Relaxed structures from a DFT study of the Rh-rich antiphase boundary on (1 1 1) with displacement vector 1/2[1 -1 1] in CsCl-type RhAl

They can include metastable forms and reference structures, such as a clean host or a free molecule. Learned potentials proposed many of the starting structures, and made any amorphous part.

The faulted cell (Al20Rh22), relaxed in r2SCAN:
42
Lattice="4.2123 0 0.0002 2.1061 3.648 0.0002 0.0017 0.0012 36.506" pbc="T T T"
Rh 0 0 0
Al 4.212 2.432 0.86
Rh 2.106 1.216 1.712
Al 0 0 2.583
Rh 4.213 2.432 3.417
Al 2.107 1.216 4.32
Rh 2.107 3.648 5.118
Al 4.213 2.432 6.023
Rh 2.107 1.216 6.824
Al 2.108 3.648 7.777
Rh 4.214 2.432 8.479
Rh 2.109 1.216 9.775
Al 0.003 0.001 10.476
Rh 4.215 2.433 11.43
Al 2.109 1.217 12.231
Rh 0.003 0.001 13.135
Al 4.215 2.433 13.934
Rh 2.109 1.217 14.837
Al 0.003 0.001 15.67
Rh 4.215 2.433 16.541
Al 2.108 1.217 17.393
Rh 0.002 0.001 18.253
Al 4.214 2.433 19.113
Rh 2.107 1.217 19.965
Al 4.213 0.001 20.836
Rh 4.213 2.433 21.669
Al 2.107 1.218 22.572
Rh 4.212 0.002 23.37
Al 4.213 2.434 24.275
Rh 2.107 1.218 25.076
Al 4.213 0.002 26.029
Rh 4.213 2.434 26.731
Rh 2.108 1.219 28.027
Al 0.002 0.003 28.728
Rh 4.214 2.435 29.682
Al 2.108 1.219 30.483
Rh 0.003 0.003 31.388
Al 4.215 2.435 32.186
Rh 2.109 1.219 33.089
Al 0.003 0.003 33.922
Rh 4.216 2.435 34.794
Al 2.109 1.218 35.646
